Relaxed point defects in Ga4As3P (P-43m)

Each is one defect in a periodic cell, named by the atoms that it adds and removes. Nearby atoms may have rearranged, and its site needn't be the most stable one. Unless it was free, the lattice is the bulk crystal's, which may come from another functional.

Cu in place of one Ga atom (As18CuGa23P6, atomic moments summing to 1.3 μB), loosely relaxed in r2SCAN:
48
Lattice="-5.6111 -5.6111 5.6111 -5.6111 5.6111 5.6111 -5.6111 0 -11.2221" pbc="T T T"
P -5.649 0.025 -11.18
As -8.422 -0.026 -8.397
Ga -6.98 1.387 -7.013
Ga -9.845 -1.413 -6.937
P -11.221 0.001 -5.598
P -5.612 0.016 -5.619
As -8.418 2.818 -5.622
As -8.411 -2.848 -5.519
Cu -9.882 -4.292 -4.328
Ga -12.585 -1.397 -4.23
Ga -6.966 -1.375 -4.24
Ga -9.836 1.384 -4.227
Ga -4.234 1.391 -4.24
As -11.166 -2.859 -2.859
As -14.018 -0.01 -2.782
As -8.396 0.003 -2.81
As -2.818 0.001 -2.813
As -11.228 2.817 -2.807
Ga -9.814 -1.405 -1.406
Ga -4.228 -1.378 -1.374
Ga -12.591 1.385 -1.351
Ga -6.98 1.386 -1.378
Ga -9.853 4.283 -1.416
Ga -15.485 -1.343 -1.341
As -8.395 -2.812 0.004
P -11.196 -0.016 -0.018
P -5.607 0.004 0.005
As -8.414 2.832 -0.029
Ga -12.606 -1.35 1.364
Ga -6.973 -1.378 1.386
Ga -9.828 1.382 1.361
Ga -4.232 1.375 1.402
Ga -6.991 4.241 1.375
As -11.229 -2.785 2.8
As -5.609 -2.826 2.826
As -8.41 -0.001 2.802
As -14.046 0.093 2.754
As -11.201 2.806 2.802
As -5.62 2.815 2.814
Ga -7.005 -4.251 4.245
Ga -9.843 -1.375 4.239
Ga -12.583 1.379 4.225
Ga -6.989 1.377 4.238
As -8.425 -2.807 5.616
P -11.221 0.001 5.614
As -8.43 2.789 5.615
Ga -9.841 1.367 6.999
Ga -7.006 4.224 6.974

Cu in place of one Ga atom (As18CuGa23P6, charge +2, atomic moments summing to 1.3 μB), relaxed in r2SCAN:
48
Lattice="-5.6111 -5.6111 5.6111 -5.6111 5.6111 5.6111 -5.6111 0 -11.2221" pbc="T T T"
As -8.421 -0.025 -8.393
Ga -7.005 1.37 -6.979
As -8.401 -2.895 -5.553
P -11.222 -0.007 -5.604
P -5.634 0.008 -5.606
As -8.432 2.822 -5.622
Cu -9.904 -4.292 -4.312
Ga -12.573 -1.417 -4.257
Ga -6.987 -1.39 -4.216
Ga -9.837 1.377 -4.236
Ga -4.253 1.402 -4.236
As -11.17 -2.894 -2.834
As -14.009 -0.024 -2.814
As -8.408 -0.004 -2.813
As -2.825 0 -2.824
As -11.224 2.821 -2.824
Ga -9.807 -1.404 -1.396
Ga -4.229 -1.357 -1.376
Ga -12.578 1.354 -1.393
Ga -6.982 1.392 -1.386
Ga -9.895 4.295 -1.409
As -8.406 -2.815 0.008
P -11.193 -0.008 -0.041
P -5.612 0.007 -0.006
As -8.417 2.845 -0.047
Ga -12.605 -1.33 1.323
Ga -9.833 1.391 1.345
Ga -6.979 -1.361 1.379
Ga -1.392 -1.363 1.369
Ga -4.24 1.373 1.396
Ga -6.992 4.253 1.365
As -11.249 -2.769 2.795
As -5.613 -2.831 2.8
As -8.417 0.007 2.789
As -14.04 0.11 2.756
As -11.193 2.803 2.801
As -5.627 2.812 2.796
Ga -7.014 -4.231 4.216
Ga -9.843 -1.362 4.229
Ga -6.994 1.383 4.225
Ga -4.275 -1.418 4.27
Ga -12.564 1.412 4.25
P -5.618 -5.587 5.61
As -8.429 -2.822 5.604
P -11.217 0.003 5.609
As -8.417 2.803 5.604
Ga -9.824 1.376 6.985
Ga -9.857 -1.355 9.841

Cu in place of one Ga atom (As18CuGa23P6, charge +4), loosely relaxed in r2SCAN:
48
Lattice="-5.6111 -5.6111 5.6111 -5.6111 5.6111 5.6111 -5.6111 0 -11.2221" pbc="T T T"
Ga -6.922 1.296 -7.075
As -8.377 -2.715 -5.724
P -5.668 -0.022 -5.606
As -8.347 2.65 -5.633
Ga -9.872 1.276 -4.337
Ga -4.277 1.322 -4.258
Ga -7.043 -1.342 -4.177
Cu -9.341 -3.804 -3.814
As -11.12 2.89 -2.993
As -11.228 -2.866 -2.887
As -5.688 -2.746 -2.761
As -2.897 -0.086 -2.826
As -8.549 -0.002 -2.772
As -5.565 2.682 -2.705
Ga -15.083 -1.66 -1.668
Ga -12.571 1.528 -1.648
Ga -10.033 -1.405 -1.392
Ga -7.103 1.358 -1.355
Ga -7.031 -4.142 -1.335
Ga -4.357 -1.323 -1.329
Ga -9.945 4.216 -1.333
As -8.559 -2.779 0.012
P -5.733 0.004 0.02
As -8.51 2.789 0.006
P -11.519 0.115 0.096
P -13.915 0.411 0.474
Ga -7.113 -1.359 1.357
Ga -4.361 1.348 1.369
Ga -9.967 1.438 1.441
Ga -7.049 4.21 1.359
Ga -12.593 -1.659 1.514
Ga -1.802 -1.682 1.621
As -5.677 -2.813 2.738
As -8.519 0.01 2.794
As -2.914 0.011 2.83
As -5.678 2.82 2.822
As -13.972 -0.082 2.907
Ga -7.422 -3.917 3.902
Ga -4.396 -1.392 4.202
Ga -7.06 1.363 4.204
Ga -9.925 -1.324 4.255
As -8.557 2.749 5.542
P -11.348 -0.007 5.602
P -5.694 -0.013 5.559
As -8.542 -2.782 5.661
Ga -6.958 -1.44 6.919
Ga -9.968 1.316 6.94
As -8.379 0.026 8.274

Cu in place of one Ga atom (As18CuGa23P6, charge -1, atomic moments summing to 0.7 μB), relaxed in r2SCAN:
48
Lattice="-5.6111 -5.6111 5.6111 -5.6111 5.6111 5.6111 -5.6111 0 -11.2221" pbc="T T T"
As -8.409 -0.006 -8.392
Ga -6.995 1.434 -6.983
Ga -9.811 -1.422 -6.942
P -11.205 -5.561 -5.602
P -11.212 -0.02 -5.591
P -5.643 0.015 -5.606
As -8.439 2.835 -5.6
As -8.423 -2.899 -5.547
Cu -9.899 -4.274 -4.282
Ga -7.009 -1.404 -4.253
Ga -12.561 -1.425 -4.188
Ga -9.839 1.386 -4.226
Ga -4.246 1.387 -4.242
As -11.16 -2.886 -2.815
As -5.609 -2.797 -2.797
As -14.006 -0.008 -2.793
As -8.421 -0.013 -2.803
As -2.819 0.004 -2.817
As -11.216 2.835 -2.824
Ga -9.873 -1.399 -1.385
Ga -4.228 -1.377 -1.376
Ga -12.587 1.42 -1.378
Ga -6.996 1.382 -1.387
Ga -9.856 4.304 -1.41
As -8.412 -2.792 0.01
P -11.217 0.014 -0.007
P -5.609 0.008 0.001
As -8.428 2.832 -0.024
Ga -1.356 -1.329 1.346
Ga -6.978 -1.376 1.39
Ga -12.633 -1.318 1.385
Ga -9.847 1.391 1.375
Ga -4.223 1.373 1.391
Ga -6.989 4.231 1.376
As -11.239 -2.783 2.799
As -5.603 -2.81 2.82
As -8.414 0.008 2.81
As -14.056 0.115 2.773
As -5.61 2.803 2.808
Ga -6.983 -4.262 4.235
Ga -9.842 -1.38 4.246
Ga -12.597 1.38 4.246
Ga -6.977 1.372 4.252
As -8.405 -2.811 5.613
P -11.216 0.008 5.623
As -8.41 2.81 5.622
Ga -9.823 1.375 7.007
Ga -9.881 -1.338 9.863

Cu in place of one Ga atom (As18CuGa23P6, charge +1, atomic moments summing to 1.9 μB), loosely relaxed in r2SCAN:
48
Lattice="-5.6111 -5.6111 5.6111 -5.6111 5.6111 5.6111 -5.6111 0 -11.2221" pbc="T T T"
P -5.615 0.011 -11.2
Ga -6.995 -1.378 -9.834
As -8.421 -0.026 -8.388
Ga -9.878 -1.4 -6.953
Ga -6.989 1.363 -6.981
Ga -9.856 4.237 -6.965
As -8.454 -2.859 -5.551
P -5.625 -0.008 -5.593
As -8.422 2.802 -5.605
Cu -9.895 -4.298 -4.274
Ga -12.586 -1.398 -4.233
Ga -7.005 -1.398 -4.214
Ga -9.847 1.372 -4.216
Ga -4.249 1.379 -4.22
As -11.179 -2.867 -2.839
As -14.026 -0.023 -2.79
As -8.415 -0.007 -2.793
As -2.819 -0.01 -2.794
As -11.236 2.805 -2.791
As -5.629 2.811 -2.793
Ga -9.831 -1.396 -1.377
Ga -4.24 -1.382 -1.362
Ga -12.613 1.364 -1.357
Ga -6.987 1.377 -1.359
Ga -9.871 4.251 -1.376
As -8.418 -2.822 0.016
P -11.222 -0.014 -0.002
P -5.614 -0.01 0.014
As -8.421 2.815 -0.002
Ga -12.613 -1.363 1.375
Ga -6.989 -1.379 1.39
Ga -9.849 1.374 1.373
Ga -4.24 1.366 1.404
Ga -6.995 4.235 1.389
As -5.62 -2.827 2.818
As -8.426 -0.007 2.811
As -14.069 0.052 2.78
As -11.219 2.791 2.816
As -5.627 2.799 2.819
Ga -7 -4.239 4.25
Ga -9.851 -1.381 4.246
Ga -7.004 1.376 4.243
Ga -12.596 1.374 4.251
As -8.428 -2.822 5.625
P -11.228 -0.014 5.623
P -5.623 0.001 5.625
As -8.425 2.794 5.625
Ga -9.848 1.364 7.001

Cu in place of one Ga atom (As18CuGa23P6, charge +3, atomic moments summing to 0.6 μB), loosely relaxed in r2SCAN:
48
Lattice="-5.6111 -5.6111 5.6111 -5.6111 5.6111 5.6111 -5.6111 0 -11.2221" pbc="T T T"
Ga -7.008 1.303 -6.97
As -8.426 -2.926 -5.669
P -5.661 -0.079 -5.647
As -8.4 2.723 -5.56
Ga -9.874 1.294 -4.267
Ga -4.284 1.317 -4.294
Ga -7.015 -1.425 -4.208
Cu -9.447 -3.393 -3.416
As -2.866 -0.087 -2.869
As -8.457 -0.041 -2.821
As -5.6 2.744 -2.835
As -11.18 2.759 -2.836
As -11.439 -2.678 -2.667
Ga -15.132 -1.638 -1.633
Ga -7.025 -4.198 -1.445
Ga -4.304 -1.36 -1.371
Ga -12.539 1.31 -1.42
Ga -7.025 1.368 -1.43
Ga -9.867 4.247 -1.432
Ga -9.891 -1.347 -1.34
As -8.434 2.809 -0.066
As -8.48 -2.85 -0.041
P -11.209 0.027 0.034
P -5.684 -0.01 -0.031
P -15.202 0.678 0.671
Ga -12.508 -1.447 1.329
Ga -7.072 -1.385 1.318
Ga -7.004 4.212 1.308
Ga -4.324 1.315 1.362
Ga -9.833 1.413 1.367
As -5.638 -2.801 2.726
As -14.023 -0.059 2.669
As -8.447 -0.014 2.776
As -11.215 2.802 2.789
As -5.663 2.802 2.795
As -2.894 -0.018 2.85
Ga -7.371 -3.937 3.894
Ga -9.886 -1.388 4.186
Ga -7.001 1.32 4.201
Ga -4.321 -1.454 4.259
P -11.304 -0.031 5.524
As -8.488 2.743 5.53
P -5.648 -0.034 5.585
As -8.509 -2.805 5.653
Ga -7.027 -1.366 6.938
Ga -9.956 1.329 6.905
Ga -7.357 3.876 7.286
As -8.434 0.065 8.33
